Relaxed structures from a DFT study of interstitial H at the intrinsic stacking fault on (111) in SiC (F-43m)

They can include metastable forms, forms that only their symmetry keeps from distorting, and reference structures, such as a clean host or a free molecule. Many lattices were held, and may come from another functional. Learned potentials proposed many of the starting structures, and made any amorphous part.

A periodic cell with the fault and a point defect at one site (132 C, 1 H and 132 Si atoms, charge +1), relaxed in r2SCAN:
265
Lattice="9.2362 -5.3325 0 0 10.6651 0 0 0 27.6685" pbc="T T T"
C 9.235 -5.333 1.879
C 4.617 -2.666 1.879
C 7.696 -2.666 1.879
C 3.078 0 1.879
C 6.156 0 1.878
C 9.235 0 1.879
C 1.538 2.666 1.878
C 4.617 2.666 1.878
C 7.696 2.666 1.878
C 3.077 5.332 1.879
C 6.156 5.332 1.879
C 1.538 7.999 1.879
Si 6.156 -3.555 2.505
Si 1.539 -0.889 2.506
Si 4.617 -0.889 2.506
Si 7.696 -0.889 2.506
Si -0.001 1.778 2.506
Si 3.078 1.778 2.506
Si 6.157 1.778 2.506
Si 9.235 1.778 2.506
Si 1.538 4.444 2.506
Si 4.617 4.444 2.505
Si 7.696 4.444 2.506
Si 3.078 7.11 2.506
C 6.157 -3.555 4.392
C 1.539 -0.888 4.392
C 4.618 -0.888 4.392
C 7.696 -0.888 4.392
C -0.001 1.778 4.392
C 3.078 1.778 4.392
C 6.157 1.778 4.392
C 1.538 4.444 4.392
C 4.617 4.444 4.392
C 7.696 4.445 4.392
C -0.001 7.111 4.392
C 3.078 7.111 4.392
Si 7.696 -4.443 5.017
Si 3.078 -1.777 5.017
Si 6.157 -1.777 5.017
Si 1.539 0.89 5.017
Si 4.618 0.889 5.017
Si 7.696 0.89 5.017
Si -0.001 3.556 5.017
Si 3.078 3.556 5.017
Si 6.157 3.556 5.017
Si 1.539 6.222 5.017
Si 4.617 6.222 5.017
Si -0.001 8.889 5.017
C 7.697 -4.442 6.905
C 3.079 -1.776 6.905
C 6.157 -1.776 6.905
C 1.539 0.89 6.905
C 4.618 0.89 6.906
C 7.696 0.89 6.905
C 0 3.557 6.905
C 3.079 3.556 6.905
C 6.157 3.556 6.905
C 1.539 6.223 6.905
C 4.618 6.223 6.905
C 0 8.889 6.905
Si 4.618 -2.665 7.528
Si 7.697 -2.664 7.528
Si 0 0.002 7.528
Si 3.079 0.002 7.528
Si 6.157 0.001 7.528
Si 1.539 2.668 7.528
Si 4.618 2.668 7.528
Si 7.697 2.668 7.528
Si 0 5.334 7.528
Si 3.078 5.334 7.527
Si 6.157 5.334 7.527
Si 1.539 8.001 7.528
C 4.618 -2.664 9.419
C 7.697 -2.664 9.418
C 0.001 0.002 9.418
C 3.079 0.002 9.419
C 6.157 0.002 9.419
C 1.54 2.668 9.419
C 4.618 2.668 9.419
C 7.697 2.668 9.419
C -0.001 5.335 9.418
C 3.078 5.334 9.418
C 6.158 5.335 9.418
C 1.539 8.001 9.418
Si 6.159 -3.552 10.036
Si 1.54 -0.886 10.039
Si 4.618 -0.886 10.04
Si 7.697 -0.887 10.039
Si 0 1.78 10.039
Si 3.079 1.779 10.039
Si 6.158 1.779 10.038
Si 1.538 4.446 10.037
Si 4.618 4.446 10.037
Si 7.698 4.446 10.037
Si 0 7.112 10.039
Si 3.077 7.113 10.037
C 6.159 -3.55 11.928
C 1.54 -0.885 11.931
C 4.618 -0.885 11.934
C 7.696 -0.885 11.932
C 0 1.781 11.931
C 3.078 1.78 11.932
C 6.158 1.78 11.931
C 1.537 4.447 11.93
C 4.618 4.447 11.931
C 7.699 4.448 11.929
C 0 7.113 11.931
C 3.077 7.115 11.928
Si 3.074 3.557 12.548
Si 6.163 3.557 12.547
Si 4.618 6.231 12.542
Si 7.697 -4.44 12.554
Si 3.078 -1.774 12.556
Si 6.157 -1.774 12.556
Si 9.234 -1.775 12.555
Si 1.538 0.891 12.556
Si 4.618 0.893 12.558
Si 7.698 0.891 12.556
Si 1.538 6.225 12.554
Si 0.002 8.89 12.555
C 6.163 3.561 14.447
C 4.618 6.239 14.44
C 7.696 -4.439 14.453
C 3.079 -1.775 14.455
C 6.157 -1.775 14.455
C 9.234 -1.775 14.453
C 1.538 0.892 14.455
C 4.618 0.895 14.46
C 7.697 0.892 14.455
C 3.076 3.562 14.451
C 1.538 6.225 14.453
C 0.002 8.891 14.452
Si 4.622 4.469 14.996
Si 6.159 -3.551 15.075
Si 9.235 -3.551 15.08
Si 1.541 -0.887 15.079
Si 4.617 -0.886 15.08
Si 7.694 -0.887 15.079
Si 3.073 1.781 15.074
Si 6.162 1.78 15.075
Si 1.532 4.45 15.071
Si 7.705 4.45 15.071
Si -0.001 7.114 15.079
Si 3.075 7.114 15.075
H 4.568 3.3 16.851
C 4.629 4.407 16.93
C 1.55 -0.893 16.975
C 4.617 -0.887 16.975
C 7.683 -0.894 16.974
C -0.001 1.78 16.976
C 3.072 1.791 16.983
C 6.161 1.79 16.981
C 9.233 1.779 16.975
C 1.506 4.458 16.971
C 7.729 4.457 16.971
C 3.083 7.09 16.974
C 6.147 7.087 16.975
Si 7.704 -4.438 17.611
Si 3.085 -1.781 17.608
Si 6.148 -1.782 17.608
Si 9.211 -1.781 17.609
Si 1.532 0.88 17.61
Si 4.618 0.883 17.617
Si 7.7 0.881 17.609
Si 6.276 3.548 17.647
Si 1.528 6.23 17.611
Si 4.612 6.237 17.63
Si 0.021 8.885 17.609
Si 2.944 3.545 17.659
C 7.697 -4.445 19.491
C 6.154 -1.783 19.489
C 9.231 -1.779 19.491
C 1.538 0.886 19.491
C 4.617 0.887 19.492
C 7.695 0.886 19.49
C 3.07 3.558 19.503
C 6.163 3.557 19.498
C 1.536 6.221 19.492
C 4.616 6.205 19.49
C 0.002 8.886 19.491
C 3.079 8.883 19.489
Si 7.693 -2.668 20.128
Si 3.077 -0.004 20.126
Si 6.157 -0.004 20.126
Si 9.233 -0.002 20.128
Si 1.524 2.657 20.136
Si 4.618 2.66 20.125
Si 7.708 2.659 20.134
Si 3.068 5.337 20.136
Si 6.164 5.335 20.134
Si 1.54 7.998 20.128
Si 4.617 7.998 20.125
Si -0.001 10.662 20.127
C 7.694 -2.668 22.007
C 3.077 -0.003 22.005
C 6.156 -0.003 22.005
C 9.234 -0.002 22.007
C 1.536 2.664 22.009
C 4.616 2.666 22.002
C 7.696 2.664 22.008
C 3.076 5.331 22.009
C 6.156 5.331 22.008
C 9.235 5.33 22.007
C 1.538 7.997 22.007
C 4.616 7.993 22.004
Si 9.232 -3.558 22.642
Si 4.617 -0.892 22.638
Si 7.695 -0.891 22.64
Si 3.077 1.774 22.638
Si 6.156 1.774 22.638
Si 1.536 4.442 22.642
Si 4.617 4.443 22.64
Si 7.697 4.442 22.641
Si 0 7.107 22.642
Si 3.077 7.109 22.642
Si 6.156 7.109 22.641
Si 1.538 9.775 22.64
C 9.234 -3.557 24.521
C 4.616 -0.891 24.518
C 7.695 -0.891 24.52
C 3.077 1.776 24.518
C 6.155 1.776 24.518
C 9.234 1.776 24.521
C 1.537 4.442 24.521
C 4.616 4.442 24.519
C 7.695 4.442 24.52
C 3.077 7.108 24.521
C 6.155 7.108 24.52
C 1.538 9.774 24.52
Si 6.155 -1.779 25.151
Si 9.234 -1.779 25.152
Si 1.538 0.887 25.151
Si 4.616 0.887 25.15
Si 7.695 0.887 25.151
Si 3.077 3.553 25.151
Si 6.156 3.553 25.151
Si 9.235 3.553 25.152
Si 1.538 6.22 25.152
Si 4.616 6.219 25.152
Si 7.695 6.219 25.152
Si 3.077 8.886 25.151
C 6.155 -1.779 27.033
C 9.234 -1.779 27.034
C 1.538 0.888 27.033
C 4.616 0.887 27.032
C 7.695 0.888 27.033
C 3.077 3.554 27.033
C 6.156 3.554 27.033
C 9.235 3.554 27.034
C 1.538 6.22 27.034
C 4.616 6.22 27.033
C 7.695 6.22 27.034
C 3.077 8.887 27.033
Si 7.695 -2.667 27.663
Si 3.077 -0.001 27.663
Si 6.156 -0.001 27.663
Si 9.234 -0.001 27.663
Si 1.538 2.665 27.663
Si 4.617 2.665 27.662
Si 7.695 2.665 27.663
Si 3.077 5.331 27.663
Si 6.156 5.331 27.663
Si 9.235 5.332 27.663
Si 1.538 7.998 27.663
Si 4.616 7.998 27.663

A periodic cell with the fault and a point defect at one site (132 C, 1 H and 132 Si atoms, charge +1), relaxed in r2SCAN:
265
Lattice="9.2362 -5.3325 0 0 10.6651 0 0 0 27.6685" pbc="T T T"
C 4.619 -2.666 1.876
C 7.698 -2.666 1.876
C 0.001 0 1.876
C 3.08 0 1.876
C 6.159 0 1.876
C 1.541 2.666 1.876
C 4.619 2.666 1.876
C 7.698 2.666 1.876
C 0.001 5.333 1.877
C 3.08 5.333 1.876
C 6.159 5.333 1.876
C 1.54 7.999 1.876
Si 6.159 -3.555 2.501
Si 1.541 -0.889 2.501
Si 4.619 -0.889 2.501
Si 7.698 -0.888 2.501
Si 0.001 1.778 2.501
Si 3.08 1.778 2.501
Si 6.159 1.778 2.501
Si 1.54 4.444 2.501
Si 4.619 4.444 2.501
Si 7.698 4.444 2.501
Si 0.001 7.11 2.501
Si 3.08 7.11 2.501
C 6.159 -3.554 4.389
C 1.541 -0.888 4.39
C 4.619 -0.888 4.39
C 7.698 -0.888 4.39
C 0.002 1.779 4.389
C 3.08 1.778 4.389
C 6.158 1.778 4.389
C 1.541 4.445 4.389
C 4.619 4.445 4.389
C 7.698 4.445 4.389
C 0.001 7.111 4.389
C 3.08 7.111 4.389
Si 7.699 -4.442 5.012
Si 3.08 -1.777 5.012
Si 6.159 -1.777 5.012
Si 1.541 0.89 5.012
Si 4.619 0.889 5.011
Si 7.698 0.89 5.012
Si 0.001 3.556 5.012
Si 3.08 3.556 5.011
Si 6.159 3.556 5.011
Si 1.54 6.223 5.011
Si 4.62 6.223 5.011
Si 0.001 8.889 5.012
C 7.7 -4.442 6.902
C 3.08 -1.776 6.903
C 6.159 -1.776 6.903
C 1.541 0.89 6.903
C 4.62 0.89 6.902
C 7.697 0.891 6.902
C 0.001 3.557 6.903
C 3.08 3.556 6.902
C 6.159 3.557 6.902
C 1.54 6.223 6.902
C 4.62 6.223 6.902
C 0.002 8.889 6.903
Si 4.62 -2.665 7.524
Si 7.699 -2.665 7.524
Si 0.002 0.001 7.524
Si 3.08 0.001 7.523
Si 6.159 0.001 7.523
Si 1.541 2.668 7.522
Si 4.62 2.667 7.52
Si 7.698 2.668 7.523
Si 0 5.335 7.521
Si 3.08 5.335 7.52
Si 6.161 5.335 7.52
Si 1.541 8.001 7.524
C 4.621 -2.665 9.416
C 7.7 -2.664 9.418
C 0.003 0.002 9.418
C 3.081 0.001 9.416
C 6.16 0.002 9.416
C 1.542 2.669 9.416
C 4.622 2.668 9.413
C 7.698 2.669 9.416
C -0.001 5.337 9.413
C 3.081 5.336 9.413
C 6.164 5.337 9.411
C 1.541 8.001 9.417
Si 6.16 -3.552 10.036
Si 1.542 -0.888 10.037
Si 4.621 -0.888 10.036
Si 7.699 -0.887 10.036
Si 0.003 1.779 10.038
Si 3.082 1.778 10.028
Si 6.161 1.779 10.034
Si 4.626 4.449 10.019
Si 7.7 4.446 10.036
Si 1.538 4.45 10.024
Si 0.001 7.114 10.035
Si 3.081 7.114 10.035
C 6.161 -3.553 11.93
C 1.544 -0.888 11.931
C 4.621 -0.887 11.929
C 7.7 -0.886 11.93
C 0.005 1.78 11.935
C 3.086 1.784 11.928
C 6.161 1.778 11.929
C 7.699 4.446 11.93
C 1.541 4.453 11.92
C 4.635 4.455 11.913
C 0 7.114 11.928
C 3.082 7.113 11.929
Si 4.625 0.888 12.549
Si 3.099 3.58 12.472
Si 7.699 -4.442 12.558
Si 3.083 -1.776 12.557
Si 6.16 -1.778 12.556
Si 1.545 0.885 12.551
Si 7.7 0.89 12.557
Si 0 3.56 12.553
Si 6.164 3.554 12.551
Si 1.539 6.232 12.55
Si 4.621 6.226 12.551
Si 0 8.891 12.556
H 2.167 2.873 14.277
C 4.644 0.87 14.449
C 6.142 3.547 14.45
C 3.032 3.56 14.409
C 4.603 6.197 14.45
C 1.532 6.251 14.448
C 7.699 -4.445 14.454
C 3.081 -1.778 14.454
C 6.158 -1.792 14.451
C 1.554 0.889 14.461
C 7.699 0.885 14.453
C 0.008 3.562 14.458
C 9.227 3.56 14.451
Si 9.23 -3.558 15.101
Si 4.628 -0.913 15.092
Si 7.689 -0.893 15.09
Si 6.171 1.77 15.093
Si 9.225 1.791 15.091
Si 4.639 4.441 15.105
Si 7.692 4.446 15.09
Si 1.48 4.531 15.124
Si 3.077 7.116 15.091
Si 6.157 7.098 15.089
Si 1.534 9.763 15.092
Si 3.134 1.645 15.156
C 4.618 -0.894 16.979
C 7.694 -0.894 16.978
C -0.001 1.775 16.984
C 3.084 1.768 16.997
C 6.158 1.772 16.979
C 9.234 1.776 16.978
C 1.536 4.448 16.986
C 4.608 4.433 16.972
C 7.692 4.44 16.977
C 3.076 7.108 16.978
C 6.154 7.103 16.976
C 1.536 9.772 16.979
Si 6.157 -1.785 17.613
Si 9.228 -1.781 17.617
Si 1.529 0.878 17.621
Si 4.633 0.876 17.627
Si 7.698 0.884 17.614
Si 6.158 3.547 17.613
Si 3.074 3.554 17.617
Si 9.231 3.552 17.613
Si 1.537 6.231 17.621
Si 4.613 6.221 17.611
Si 7.692 6.216 17.614
Si 3.077 8.885 17.614
C 6.157 -1.782 19.491
C 9.235 -1.78 19.493
C 1.538 0.885 19.495
C 4.619 0.884 19.498
C 7.696 0.885 19.492
C 3.076 3.551 19.49
C 6.154 3.552 19.489
C 9.234 3.553 19.491
C 1.538 6.221 19.495
C 4.616 6.216 19.488
C 7.695 6.218 19.491
C 3.077 8.885 19.492
Si 7.695 -2.67 20.126
Si 3.078 -0.005 20.128
Si 6.159 -0.005 20.128
Si 9.234 -0.002 20.127
Si 1.537 2.663 20.127
Si 4.618 2.663 20.127
Si 7.695 2.663 20.125
Si 3.077 5.331 20.126
Si 6.156 5.33 20.125
Si 9.233 5.329 20.127
Si 1.537 7.998 20.127
Si 4.617 7.995 20.124
C 7.696 -2.669 22.006
C 3.078 -0.003 22.007
C 6.158 -0.003 22.007
C 1.539 2.664 22.006
C 4.617 2.664 22.005
C 7.695 2.664 22.005
C -0.001 5.33 22.006
C 3.078 5.33 22.005
C 6.156 5.33 22.005
C 9.235 5.33 22.006
C 1.538 7.997 22.006
C 4.617 7.995 22.004
Si 4.618 -0.892 22.637
Si 7.697 -0.892 22.638
Si -0.001 1.775 22.637
Si 3.078 1.775 22.637
Si 6.157 1.775 22.637
Si 9.235 1.775 22.637
Si 1.539 4.442 22.637
Si 4.618 4.442 22.637
Si 7.696 4.441 22.637
Si 3.078 7.108 22.637
Si 6.157 7.108 22.637
Si 1.538 9.774 22.638
C 4.618 -0.891 24.518
C 7.697 -0.891 24.519
C 0 1.776 24.519
C 3.079 1.775 24.518
C 6.157 1.776 24.518
C 1.54 4.442 24.518
C 4.618 4.442 24.518
C 7.697 4.442 24.518
C 0 7.108 24.518
C 3.079 7.108 24.518
C 6.157 7.108 24.518
C 1.539 9.774 24.519
Si 6.158 -1.78 25.148
Si 1.539 0.887 25.148
Si 4.618 0.887 25.148
Si 7.697 0.887 25.148
Si 0 3.553 25.148
Si 3.079 3.553 25.148
Si 6.157 3.553 25.148
Si 1.539 6.22 25.148
Si 4.618 6.22 25.148
Si 7.697 6.22 25.148
Si 0 8.886 25.148
Si 3.079 8.886 25.148
C 7.698 -4.445 27.032
C 3.079 -1.779 27.032
C 6.158 -1.778 27.032
C 1.54 0.888 27.032
C 4.619 0.888 27.032
C 7.698 0.888 27.032
C 0.001 3.554 27.032
C 3.079 3.554 27.032
C 6.158 3.554 27.032
C 1.54 6.221 27.032
C 4.619 6.22 27.032
C 0.001 8.887 27.032
Si 4.619 -2.667 27.659
Si 7.698 -2.667 27.659
Si 0.001 -0.001 27.659
Si 3.08 -0.001 27.659
Si 6.158 -0.001 27.659
Si 1.54 2.665 27.659
Si 4.619 2.665 27.659
Si 7.698 2.666 27.659
Si 0.001 5.332 27.659
Si 3.079 5.332 27.659
Si 6.158 5.332 27.659
Si 1.54 7.998 27.659

A periodic cell with the fault and a point defect at one site (132 C, 1 H and 132 Si atoms, charge +1), relaxed in r2SCAN:
265
Lattice="9.2362 -5.3325 0 0 10.6651 0 0 0 27.6685" pbc="T T T"
Si 7.696 -2.669 -0.003
Si 6.157 -0.003 -0.002
Si 1.539 2.663 -0.003
Si 4.617 2.663 -0.003
Si 7.696 2.664 -0.003
Si 0 5.33 -0.002
Si 6.156 5.33 -0.002
Si 9.235 5.329 -0.002
C 7.696 -2.667 1.88
C 3.078 -0.002 1.88
C 6.157 -0.001 1.881
C 1.539 2.665 1.88
C 4.617 2.665 1.88
C 7.696 2.666 1.88
C 0 5.332 1.881
C 3.078 5.331 1.88
C 6.156 5.332 1.881
C 9.235 5.331 1.881
C 1.539 7.998 1.879
C 4.617 7.998 1.879
Si 4.617 -0.89 2.508
Si 7.696 -0.889 2.508
Si -0.001 1.777 2.508
Si 3.078 1.776 2.508
Si 6.157 1.777 2.508
Si 1.539 4.443 2.508
Si 4.617 4.443 2.508
Si 7.696 4.443 2.508
Si -0.001 7.11 2.508
Si 3.078 7.109 2.508
Si 6.157 7.11 2.508
Si 1.539 9.775 2.508
C 6.157 -3.554 4.393
C 1.539 -0.888 4.393
C 4.617 -0.888 4.393
C 7.696 -0.888 4.393
C -0.001 1.778 4.393
C 3.078 1.778 4.393
C 6.157 1.778 4.393
C 1.539 4.444 4.393
C 4.617 4.444 4.393
C 7.696 4.444 4.393
C -0.001 7.111 4.393
C 3.078 7.111 4.393
Si 7.696 -4.443 5.019
Si 3.078 -1.777 5.018
Si 6.157 -1.777 5.019
Si 1.539 0.89 5.019
Si 4.618 0.89 5.019
Si 7.696 0.89 5.019
Si -0.001 3.556 5.019
Si 3.078 3.556 5.019
Si 6.157 3.556 5.019
Si 1.539 6.222 5.019
Si 4.617 6.222 5.019
Si -0.001 8.888 5.019
C 7.696 -4.442 6.906
C 3.078 -1.775 6.906
C 6.157 -1.775 6.906
C 1.539 0.891 6.906
C 4.618 0.891 6.906
C 7.697 0.891 6.906
C 0 3.557 6.906
C 3.078 3.557 6.906
C 6.157 3.557 6.906
C 1.539 6.223 6.906
C 4.618 6.223 6.906
C -0.001 8.89 6.906
Si 4.618 -2.664 7.529
Si 7.697 -2.664 7.529
Si 0 0.002 7.529
Si 3.078 0.002 7.529
Si 6.157 0.002 7.529
Si 1.539 2.669 7.529
Si 4.618 2.669 7.529
Si 7.696 2.669 7.529
Si 0 5.335 7.529
Si 3.078 5.335 7.529
Si 6.157 5.335 7.529
Si 1.539 8.001 7.529
C 4.618 -2.662 9.418
C 7.697 -2.662 9.418
C 0 0.004 9.418
C 3.078 0.004 9.419
C 6.157 0.004 9.418
C 1.539 2.67 9.419
C 4.618 2.67 9.419
C 7.696 2.671 9.418
C 0 5.337 9.418
C 3.079 5.337 9.418
C 6.157 5.337 9.418
C 1.539 8.003 9.418
Si 6.158 -3.55 10.039
Si 1.539 -0.885 10.039
Si 4.618 -0.885 10.039
Si 7.696 -0.884 10.039
Si -0.001 1.781 10.039
Si 3.078 1.782 10.039
Si 6.158 1.781 10.038
Si 1.539 4.448 10.039
Si 4.618 4.448 10.039
Si 7.697 4.448 10.039
Si -0.001 7.115 10.039
Si 3.079 7.115 10.038
C 6.158 -3.548 11.929
C 1.539 -0.883 11.93
C 4.618 -0.883 11.93
C 7.696 -0.883 11.929
C -0.001 1.783 11.929
C 3.079 1.784 11.932
C 6.158 1.783 11.929
C 9.235 1.784 11.929
C 1.539 4.45 11.931
C 4.619 4.45 11.931
C 7.697 4.45 11.929
C 3.079 7.117 11.929
Si 7.696 -4.438 12.555
Si 3.079 -1.77 12.555
Si 6.157 -1.771 12.556
Si 9.233 -1.772 12.552
Si 1.538 0.894 12.553
Si 4.62 0.894 12.553
Si 7.697 0.894 12.555
Si 3.079 3.562 12.55
Si 6.16 3.56 12.552
Si 1.539 6.231 12.551
Si 4.619 6.231 12.551
Si 0 8.894 12.556
C 9.232 -1.771 14.449
C 6.162 3.561 14.449
C 1.538 6.234 14.448
C 4.62 6.235 14.448
C 7.697 -4.436 14.453
C 3.079 -1.768 14.452
C 6.157 -1.768 14.453
C 1.537 0.895 14.451
C 4.621 0.895 14.451
C 7.697 0.896 14.453
C 3.079 3.566 14.456
C 0 8.897 14.453
Si 1.525 4.46 15.05
Si 4.632 4.46 15.05
Si 6.16 -3.544 15.076
Si 9.234 -3.548 15.076
Si 1.539 -0.882 15.078
Si 4.618 -0.882 15.078
Si 7.695 -0.88 15.079
Si 3.079 1.776 15.056
Si 6.16 1.785 15.076
Si 9.234 1.788 15.076
Si 7.699 4.452 15.079
Si 3.079 7.121 15.074
C 6.159 -3.543 16.973
C 9.233 -3.547 16.974
C 1.54 -0.877 16.976
C 4.617 -0.877 16.976
C 7.699 -0.881 16.977
C 3.079 1.794 16.967
C 6.161 1.785 16.974
C 9.234 1.789 16.973
C 1.519 4.468 16.959
C 4.639 4.468 16.959
C 7.695 4.452 16.977
C 3.079 7.121 16.971
Si 3.079 3.62 17.394
Si 7.693 -4.438 17.602
Si 3.079 -1.766 17.601
Si 6.158 -1.769 17.601
Si 9.227 -1.778 17.604
Si 1.526 0.894 17.599
Si 4.632 0.894 17.599
Si 7.7 0.895 17.602
Si 6.167 3.554 17.604
Si 1.535 6.246 17.594
Si 4.623 6.246 17.594
Si -0.001 8.896 17.601
H 3.079 2.652 18.822
C 3.079 -1.776 19.487
C 6.154 -1.78 19.488
C 9.231 -1.776 19.494
C 1.537 0.894 19.494
C 4.62 0.894 19.494
C 7.698 0.888 19.489
C 3.079 3.499 19.547
C 6.163 3.556 19.494
C 1.539 6.212 19.478
C 4.618 6.212 19.479
C 7.695 6.221 19.489
C 0.003 8.885 19.487
Si 4.616 -2.666 20.121
Si 7.687 -2.67 20.125
Si 3.079 -0.003 20.129
Si 6.162 -0.006 20.124
Si 9.231 0.001 20.125
Si 7.707 2.662 20.125
Si 6.162 5.333 20.125
Si 9.231 5.326 20.124
Si 3.079 5.356 20.101
Si 1.541 7.999 20.121
Si 1.472 2.643 20.185
Si 4.685 2.643 20.186
C 7.695 -2.672 22.008
C 3.078 -0.005 22.008
C 6.158 -0.006 22.007
C 1.529 2.656 22.036
C 4.628 2.656 22.036
C 7.698 2.66 22.008
C 0 5.328 22.006
C 3.078 5.308 21.981
C 6.157 5.328 22.006
C 9.235 5.326 22.007
C 1.54 7.991 22.001
C 4.617 7.991 22.002
Si 4.618 -0.896 22.639
Si 7.696 -0.895 22.641
Si 1.533 4.44 22.644
Si 4.623 4.44 22.644
Si 7.696 4.437 22.641
Si 0.001 7.105 22.641
Si 3.078 7.101 22.629
Si 6.156 7.105 22.641
Si 1.538 9.769 22.639
Si 9.223 -3.568 22.656
Si 3.078 1.765 22.653
Si 6.169 1.765 22.656
C 9.232 -3.563 24.529
C 4.618 -0.895 24.519
C 7.697 -0.894 24.521
C 3.078 1.771 24.527
C 6.16 1.77 24.529
C 1.54 4.44 24.521
C 4.616 4.44 24.521
C 7.695 4.438 24.521
C 0 7.105 24.521
C 3.078 7.099 24.512
C 6.156 7.105 24.521
C 1.538 9.77 24.519
Si 3.078 8.88 25.149
Si 6.157 -1.783 25.153
Si 9.235 -1.782 25.155
Si 1.537 0.881 25.157
Si 4.618 0.881 25.157
Si 7.699 0.882 25.158
Si 9.235 3.55 25.153
Si 3.078 3.55 25.155
Si 6.157 3.55 25.155
Si 1.539 6.217 25.153
Si 4.617 6.217 25.153
Si 7.693 6.215 25.158
C 6.157 -1.781 27.035
C 1.538 0.885 27.036
C 4.618 0.885 27.037
C 7.697 0.885 27.037
C 0 3.552 27.036
C 3.078 3.552 27.035
C 6.156 3.552 27.036
C 9.235 3.552 27.035
C 1.539 6.218 27.034
C 4.617 6.218 27.034
C 7.695 6.218 27.038
C 3.078 8.883 27.031
Si 3.078 -0.004 27.665
Si 3.078 5.33 27.665
Si 1.539 7.996 27.664
Si 4.617 7.996 27.664
